Relaxed structures: Pm-3m RbCaF3(100) on P212121 BaGeO3(001)

4 cells of RbCaF3(100) on 3 of BaGeO3(001), with [010] along [100]; the film is strained by +3.5% and −3.7% in the plane and +0.3% along its normal. The learned potential PET-MAD placed the film on the substrate, for up to three pairs of terminations. DFT then relaxed up to 6 Å on each side of the interface, with the rest of the substrate held and the rest of the film rigid, and the same atoms of each slab alone.

The interface (18 Ba, 20 Ca, 60 F, 18 Ge, 54 O and 20 Rb atoms), relaxed in r2SCAN+rVV10:
190
Lattice="4.5937 0 0 0 17.1001 0 0 0 53.76" pbc="T T F"
O 1.079 5.239 7.236
O 1.079 10.939 7.236
O 1.079 16.639 7.236
Ba 3.303 1.008 7.64
Ba 3.303 6.708 7.64
Ba 3.303 12.408 7.64
O 1.075 2.298 8.168
O 1.075 7.998 8.168
O 1.075 13.698 8.168
Ge 0.784 3.985 8.351
Ge 0.784 9.685 8.351
Ge 0.784 15.385 8.351
O 3.581 4.011 8.69
O 3.581 9.711 8.69
O 3.581 15.411 8.69
O 1.282 4.425 10.051
O 1.282 10.125 10.051
O 1.282 15.825 10.051
Ge 3.059 4.561 10.319
Ge 3.059 10.261 10.319
Ge 3.059 15.961 10.319
O 3.354 0.567 10.404
O 3.354 6.267 10.404
O 3.354 11.967 10.404
Ba 0.997 1.796 11.124
Ba 0.997 7.497 11.124
Ba 0.997 13.197 11.124
O 3.405 3.496 11.624
O 3.405 9.196 11.624
O 3.405 14.896 11.624
O 1.17 0.644 13.498
O 1.17 6.344 13.498
O 1.17 12.044 13.498
Ba 3.554 4.665 13.974
Ba 3.554 10.365 13.974
Ba 3.554 16.065 13.974
O 1.196 3.449 14.629
O 1.196 9.149 14.629
O 1.196 14.849 14.629
Ge 1.488 1.754 14.777
Ge 1.488 7.454 14.777
Ge 1.488 13.154 14.777
O 3.272 1.648 15.095
O 3.272 7.348 15.095
O 3.272 13.048 15.095
O 0.975 1.202 16.419
O 0.975 6.902 16.419
O 0.975 12.602 16.419
Ge 3.785 1.097 16.737
Ge 3.785 6.797 16.737
Ge 3.785 12.497 16.737
O 3.493 5.101 16.886
O 3.493 10.802 16.886
O 3.493 16.502 16.886
Ba 1.257 3.885 17.54
Ba 1.257 9.585 17.54
Ba 1.257 15.285 17.54
O 3.467 2.206 18.017
O 3.467 7.906 18.017
O 3.467 13.606 18.017
O 1.124 4.936 19.904
O 1.05 10.966 19.941
O 1.158 16.383 20.008
Ba 3.289 1.018 20.334
Ba 3.348 6.742 20.327
O 1.119 8.047 20.347
Ba 3.295 12.501 20.408
Ge 0.776 9.603 20.969
O 1.071 2.168 21.172
Ge 0.784 3.879 21.205
O 3.594 9.527 21.312
O 1.062 13.774 21.404
O 3.595 3.972 21.497
Ge 0.838 15.484 21.452
O 3.696 15.832 21.812
O 1.293 9.854 22.682
O 1.304 4.477 22.819
Ge 3.074 10.06 22.941
O 3.331 11.763 23.006
O 1.402 16.182 23.018
Ge 3.087 4.607 23.105
O 3.395 6.287 23.266
Ge 3.12 15.951 23.522
Ba 0.992 12.759 23.938
Ba 1.067 1.882 24.015
O 3.441 0.384 24.279
O 3.427 9.027 24.252
O 3.409 3.536 24.415
Ba 1.044 7.388 24.355
O 3.351 14.47 24.364
F 3.489 11.603 26.074
F 1.168 5.268 26.198
F 3.505 7.167 26.344
Ca 3.461 4.913 26.405
F 1.145 0.935 26.491
F 1.139 9.176 26.506
Ca 3.431 9.428 26.468
F 1.099 13.558 26.531
Ca 3.436 0.74 26.621
Ca 3.386 13.756 26.573
F 3.538 2.874 27.122
F 3.47 15.779 27.264
F 3.406 5.237 28.675
Rb 1.123 7.16 28.7
F 3.418 9.439 28.701
F 3.375 13.313 28.75
F 3.291 0.81 28.814
Rb 1.183 2.894 28.823
Rb 1.099 11.487 28.802
Rb 1.153 15.785 28.873
F 1.117 0.786 30.953
Ca 3.413 0.786 30.953
F 3.413 2.924 30.953
F 1.117 5.061 30.953
Ca 3.413 5.061 30.953
F 3.413 7.199 30.953
F 1.117 9.336 30.953
Ca 3.413 9.336 30.953
F 3.413 11.474 30.953
F 1.117 13.611 30.953
Ca 3.413 13.611 30.953
F 3.413 15.749 30.953
F 3.413 0.786 33.178
Rb 1.117 2.924 33.178
F 3.413 5.061 33.178
Rb 1.117 7.199 33.178
F 3.413 9.336 33.178
Rb 1.117 11.474 33.178
F 3.413 13.611 33.178
Rb 1.117 15.749 33.178
F 1.117 0.786 35.403
Ca 3.413 0.786 35.403
F 3.413 2.924 35.403
F 1.117 5.061 35.403
Ca 3.413 5.061 35.403
F 3.413 7.199 35.403
F 1.117 9.336 35.403
Ca 3.413 9.336 35.403
F 3.413 11.474 35.403
F 1.117 13.611 35.403
Ca 3.413 13.611 35.403
F 3.413 15.749 35.403
F 3.413 0.786 37.627
Rb 1.117 2.924 37.627
F 3.413 5.061 37.627
Rb 1.117 7.199 37.627
F 3.413 9.336 37.627
Rb 1.117 11.474 37.627
F 3.413 13.611 37.627
Rb 1.117 15.749 37.627
F 1.117 0.786 39.852
Ca 3.413 0.786 39.852
F 3.413 2.924 39.852
F 1.117 5.061 39.852
Ca 3.413 5.061 39.852
F 3.413 7.199 39.852
F 1.117 9.336 39.852
Ca 3.413 9.336 39.852
F 3.413 11.474 39.852
F 1.117 13.611 39.852
Ca 3.413 13.611 39.852
F 3.413 15.749 39.852
Rb 1.111 2.92 42.039
Rb 1.111 7.195 42.039
Rb 1.111 11.47 42.039
Rb 1.111 15.745 42.039
F 3.418 0.789 42.068
F 3.418 5.064 42.068
F 3.418 9.339 42.068
F 3.418 13.614 42.068
F 3.386 2.924 44.25
F 3.386 7.199 44.25
F 3.386 11.474 44.25
F 3.386 15.749 44.25
F 1.11 0.784 44.276
Ca 3.408 0.785 44.302
F 1.11 5.059 44.276
Ca 3.408 5.06 44.302
F 1.11 9.335 44.276
Ca 3.408 9.335 44.302
F 1.11 13.61 44.276
Ca 3.408 13.611 44.302
Rb 1.116 2.923 46.293
Rb 1.116 7.198 46.293
Rb 1.116 11.473 46.293
Rb 1.116 15.748 46.293
F 3.415 0.791 46.506
F 3.415 5.067 46.506
F 3.415 9.342 46.506
F 3.415 13.617 46.506

The strained slab of Pm-3m RbCaF3(100) alone (20 Ca, 60 F and 20 Rb atoms), relaxed in r2SCAN+rVV10:
100
Lattice="4.5937 0 0 0 17.1001 0 0 0 33.6" pbc="T T F"
F 3.412 2.92 6.705
F 3.412 7.195 6.705
F 3.412 11.47 6.705
F 3.412 15.745 6.705
Ca 3.416 0.783 6.974
Ca 3.416 5.058 6.974
Ca 3.416 9.333 6.974
Ca 3.416 13.608 6.974
F 1.118 0.783 7.167
F 1.118 5.058 7.167
F 1.118 9.333 7.167
F 1.118 13.608 7.167
F 3.416 0.783 9.142
Rb 1.121 2.922 9.134
F 3.416 5.058 9.142
Rb 1.121 7.197 9.134
F 3.416 9.333 9.142
Rb 1.121 11.472 9.134
F 3.416 13.608 9.142
Rb 1.121 15.747 9.134
F 1.122 0.783 11.366
Ca 3.419 0.783 11.366
F 3.419 2.921 11.366
F 1.122 5.058 11.366
Ca 3.419 5.058 11.366
F 3.419 7.196 11.366
F 1.122 9.333 11.366
Ca 3.419 9.333 11.366
F 3.419 11.471 11.366
F 1.122 13.608 11.366
Ca 3.419 13.608 11.366
F 3.419 15.746 11.366
F 3.419 0.783 13.591
Rb 1.122 2.921 13.591
F 3.419 5.058 13.591
Rb 1.122 7.196 13.591
F 3.419 9.333 13.591
Rb 1.122 11.471 13.591
F 3.419 13.608 13.591
Rb 1.122 15.746 13.591
F 1.122 0.783 15.816
Ca 3.419 0.783 15.816
F 3.419 2.921 15.816
F 1.122 5.058 15.816
Ca 3.419 5.058 15.816
F 3.419 7.196 15.816
F 1.122 9.333 15.816
Ca 3.419 9.333 15.816
F 3.419 11.471 15.816
F 1.122 13.608 15.816
Ca 3.419 13.608 15.816
F 3.419 15.746 15.816
F 3.419 0.783 18.04
Rb 1.122 2.921 18.04
F 3.419 5.058 18.04
Rb 1.122 7.196 18.04
F 3.419 9.333 18.04
Rb 1.122 11.471 18.04
F 3.419 13.608 18.04
Rb 1.122 15.746 18.04
F 1.122 0.783 20.265
Ca 3.419 0.783 20.265
F 3.419 2.921 20.265
F 1.122 5.058 20.265
Ca 3.419 5.058 20.265
F 3.419 7.196 20.265
F 1.122 9.333 20.265
Ca 3.419 9.333 20.265
F 3.419 11.471 20.265
F 1.122 13.608 20.265
Ca 3.419 13.608 20.265
F 3.419 15.746 20.265
F 3.423 0.786 22.481
Rb 1.116 2.917 22.452
F 3.423 5.061 22.481
Rb 1.116 7.192 22.452
F 3.423 9.336 22.481
Rb 1.116 11.467 22.452
F 3.423 13.611 22.481
Rb 1.116 15.742 22.452
F 1.115 0.781 24.688
Ca 3.413 0.782 24.715
F 3.391 2.921 24.663
F 1.115 5.056 24.688
Ca 3.413 5.057 24.715
F 3.391 7.196 24.663
F 1.115 9.331 24.688
Ca 3.413 9.332 24.715
F 3.391 11.471 24.663
F 1.115 13.606 24.688
Ca 3.413 13.607 24.715
F 3.391 15.746 24.663
Rb 1.121 2.92 26.706
Rb 1.121 7.195 26.706
Rb 1.121 11.47 26.706
Rb 1.121 15.745 26.706
F 3.421 0.788 26.919
F 3.421 5.063 26.919
F 3.421 9.338 26.919
F 3.421 13.613 26.919

The interface (18 Ba, 20 Ca, 60 F, 18 Ge, 54 O and 20 Rb atoms), relaxed in r2SCAN+rVV10:
190
Lattice="4.5937 0 0 0 17.1001 0 0 0 53.76" pbc="T T F"
O 1.079 5.239 7.13
O 1.079 10.939 7.13
O 1.079 16.639 7.13
Ba 3.303 1.008 7.533
Ba 3.303 6.708 7.533
Ba 3.303 12.408 7.533
O 1.075 2.298 8.061
O 1.075 7.998 8.061
O 1.075 13.698 8.061
Ge 0.784 3.985 8.244
Ge 0.784 9.685 8.244
Ge 0.784 15.385 8.244
O 3.581 4.011 8.584
O 3.581 9.711 8.584
O 3.581 15.411 8.584
O 1.282 4.425 9.945
O 1.282 10.125 9.945
O 1.282 15.825 9.945
Ge 3.059 4.561 10.213
Ge 3.059 10.261 10.213
Ge 3.059 15.961 10.213
O 3.354 0.567 10.297
O 3.354 6.267 10.297
O 3.354 11.967 10.297
Ba 0.997 1.796 11.017
Ba 0.997 7.497 11.017
Ba 0.997 13.197 11.017
O 3.405 3.496 11.517
O 3.405 9.196 11.517
O 3.405 14.896 11.517
O 1.17 0.644 13.391
O 1.17 6.344 13.391
O 1.17 12.044 13.391
Ba 3.554 4.665 13.868
Ba 3.554 10.365 13.868
Ba 3.554 16.065 13.868
O 1.196 3.449 14.522
O 1.196 9.149 14.522
O 1.196 14.849 14.522
Ge 1.488 1.754 14.671
Ge 1.488 7.454 14.671
Ge 1.488 13.154 14.671
O 3.272 1.648 14.988
O 3.272 7.348 14.988
O 3.272 13.048 14.988
O 0.975 1.202 16.313
O 0.975 6.902 16.313
O 0.975 12.602 16.313
Ge 3.785 1.097 16.63
Ge 3.785 6.797 16.63
Ge 3.785 12.497 16.63
O 3.493 5.101 16.779
O 3.493 10.802 16.779
O 3.493 16.502 16.779
Ba 1.257 3.885 17.433
Ba 1.257 9.585 17.433
Ba 1.257 15.285 17.433
O 3.467 2.206 17.91
O 3.467 7.906 17.91
O 3.467 13.606 17.91
O 1.083 16.509 19.74
O 1.111 5.082 19.795
O 1.102 10.704 19.815
Ba 3.302 12.413 20.246
Ba 3.293 1.079 20.261
Ba 3.292 6.757 20.301
O 1.064 13.67 20.823
O 1.048 2.314 20.957
Ge 0.753 15.362 20.976
Ge 0.777 4.016 21.107
O 1.058 7.942 21.06
Ge 0.772 9.642 21.13
O 3.564 15.449 21.252
O 3.6 4.207 21.416
O 3.585 9.796 21.415
O 1.271 15.886 22.618
O 1.305 4.546 22.739
O 1.292 10.228 22.747
Ge 3.065 15.946 22.917
O 3.368 0.527 23.099
Ge 3.082 4.564 23.121
Ge 3.077 10.239 23.094
O 3.38 11.909 23.387
O 3.374 6.218 23.494
Ba 1.031 13.241 23.745
Ba 1.024 1.723 23.759
Ba 1.03 7.505 23.946
O 3.377 14.765 24.105
O 3.375 3.247 24.169
O 3.375 9.061 24.294
F 1.085 0.856 26.308
F 1.04 13.378 26.313
F 1.094 5.388 26.486
F 1.072 8.627 26.478
Rb 3.47 11.051 26.463
Rb 3.374 7.007 26.648
Rb 3.45 15.615 26.639
Rb 3.409 2.941 26.795
F 1.153 11.254 28.297
Ca 1.12 13.404 28.542
F 1.139 15.59 28.496
Ca 1.117 0.664 28.56
F 3.413 0.658 28.643
F 1.118 2.83 28.553
Ca 1.114 9.122 28.64
F 3.417 13.432 28.644
Ca 1.105 5 28.662
F 3.403 4.991 28.73
F 3.412 9.138 28.671
F 1.127 7.062 29.262
F 1.112 0.604 30.79
F 1.105 9.467 30.836
F 1.112 13.434 30.784
Rb 3.409 15.588 30.82
Rb 3.406 2.791 30.878
F 1.102 4.692 30.854
Rb 3.416 7.055 30.927
Rb 3.405 11.323 30.863
Ca 1.111 0.639 33.03
F 3.408 0.639 33.03
F 1.111 2.777 33.03
Ca 1.111 4.915 33.03
F 3.408 4.915 33.03
F 1.111 7.052 33.03
Ca 1.111 9.19 33.03
F 3.408 9.19 33.03
F 1.111 11.327 33.03
Ca 1.111 13.465 33.03
F 3.408 13.465 33.03
F 1.111 15.602 33.03
F 1.111 0.639 35.255
Rb 3.408 2.777 35.255
F 1.111 4.915 35.255
Rb 3.408 7.052 35.255
F 1.111 9.19 35.255
Rb 3.408 11.327 35.255
F 1.111 13.465 35.255
Rb 3.408 15.602 35.255
Ca 1.111 0.639 37.48
F 3.408 0.639 37.48
F 1.111 2.777 37.48
Ca 1.111 4.915 37.48
F 3.408 4.915 37.48
F 1.111 7.052 37.48
Ca 1.111 9.19 37.48
F 3.408 9.19 37.48
F 1.111 11.327 37.48
Ca 1.111 13.465 37.48
F 3.408 13.465 37.48
F 1.111 15.602 37.48
F 1.111 0.639 39.704
Rb 3.408 2.777 39.704
F 1.111 4.915 39.704
Rb 3.408 7.052 39.704
F 1.111 9.19 39.704
Rb 3.408 11.327 39.704
F 1.111 13.465 39.704
Rb 3.408 15.602 39.704
Ca 1.111 0.639 41.929
F 3.408 0.639 41.929
F 1.111 2.777 41.929
Ca 1.111 4.915 41.929
F 3.408 4.915 41.929
F 1.111 7.052 41.929
Ca 1.111 9.19 41.929
F 3.408 9.19 41.929
F 1.111 11.327 41.929
Ca 1.111 13.465 41.929
F 3.408 13.465 41.929
F 1.111 15.602 41.929
F 1.112 0.64 44.158
Rb 3.405 2.777 44.166
F 1.112 4.916 44.158
Rb 3.405 7.052 44.166
F 1.112 9.191 44.158
Rb 3.405 11.327 44.166
F 1.112 13.466 44.158
Rb 3.405 15.602 44.166
F 3.407 0.639 46.148
F 3.407 4.914 46.148
F 3.407 9.189 46.148
F 3.407 13.464 46.148
Ca 1.11 0.637 46.324
Ca 1.11 4.912 46.324
Ca 1.11 9.187 46.324
Ca 1.11 13.462 46.324
F 1.105 2.775 46.609
F 1.105 7.05 46.609
F 1.105 11.325 46.609
F 1.105 15.601 46.609

The strained slab of Pm-3m RbCaF3(100) alone (20 Ca, 60 F and 20 Rb atoms), relaxed in r2SCAN+rVV10:
100
Lattice="4.5937 0 0 0 17.1001 0 0 0 33.6" pbc="T T F"
F 1.101 0.412 6.705
F 1.109 5.169 6.707
F 1.103 8.954 6.706
F 1.103 13.702 6.705
Rb 3.413 7.051 6.846
Rb 3.422 2.76 6.905
Rb 3.428 11.323 6.903
Rb 3.416 15.599 6.856
F 1.12 2.778 8.613
F 1.123 11.324 8.616
Ca 1.114 0.627 8.89
F 3.41 0.651 8.914
Ca 1.117 4.929 8.888
F 3.413 4.9 8.915
Ca 1.117 9.173 8.89
F 3.413 9.195 8.916
F 3.412 13.449 8.912
Ca 1.116 13.475 8.889
F 1.118 7.051 9.294
F 1.111 15.601 9.271
F 1.113 0.806 11.117
F 1.115 4.737 11.117
Rb 3.415 7.05 11.142
F 1.115 9.366 11.117
F 1.115 13.297 11.116
Rb 3.416 15.603 11.144
Rb 3.41 2.785 11.19
Rb 3.411 11.322 11.189
Ca 1.117 0.638 13.329
F 3.413 0.638 13.329
F 1.117 2.776 13.329
Ca 1.117 4.913 13.329
F 3.413 4.913 13.329
F 1.117 7.051 13.329
Ca 1.117 9.188 13.329
F 3.413 9.188 13.329
F 1.117 11.326 13.329
Ca 1.117 13.463 13.329
F 3.413 13.463 13.329
F 1.117 15.601 13.329
F 1.117 0.638 15.554
Rb 3.413 2.776 15.554
F 1.117 4.913 15.554
Rb 3.413 7.051 15.554
F 1.117 9.188 15.554
Rb 3.413 11.326 15.554
F 1.117 13.463 15.554
Rb 3.413 15.601 15.554
Ca 1.117 0.638 17.779
F 3.413 0.638 17.779
F 1.117 2.776 17.779
Ca 1.117 4.913 17.779
F 3.413 4.913 17.779
F 1.117 7.051 17.779
Ca 1.117 9.188 17.779
F 3.413 9.188 17.779
F 1.117 11.326 17.779
Ca 1.117 13.463 17.779
F 3.413 13.463 17.779
F 1.117 15.601 17.779
F 1.117 0.638 20.004
Rb 3.413 2.776 20.004
F 1.117 4.913 20.004
Rb 3.413 7.051 20.004
F 1.117 9.188 20.004
Rb 3.413 11.326 20.004
F 1.117 13.463 20.004
Rb 3.413 15.601 20.004
Ca 1.117 0.638 22.229
F 3.413 0.638 22.229
F 1.117 2.776 22.229
Ca 1.117 4.913 22.229
F 3.413 4.913 22.229
F 1.117 7.051 22.229
Ca 1.117 9.188 22.229
F 3.413 9.188 22.229
F 1.117 11.326 22.229
Ca 1.117 13.463 22.229
F 3.413 13.463 22.229
F 1.117 15.601 22.229
F 1.118 0.639 24.458
Rb 3.411 2.776 24.465
F 1.118 4.914 24.458
Rb 3.411 7.051 24.465
F 1.118 9.189 24.458
Rb 3.411 11.326 24.465
F 1.118 13.464 24.458
Rb 3.411 15.601 24.465
F 3.413 0.638 26.447
F 3.413 4.913 26.447
F 3.413 9.188 26.447
F 3.413 13.463 26.447
Ca 1.116 0.636 26.623
Ca 1.116 4.911 26.623
Ca 1.116 9.186 26.623
Ca 1.116 13.461 26.623
F 1.111 2.774 26.909
F 1.111 7.049 26.909
F 1.111 11.324 26.909
F 1.111 15.599 26.909
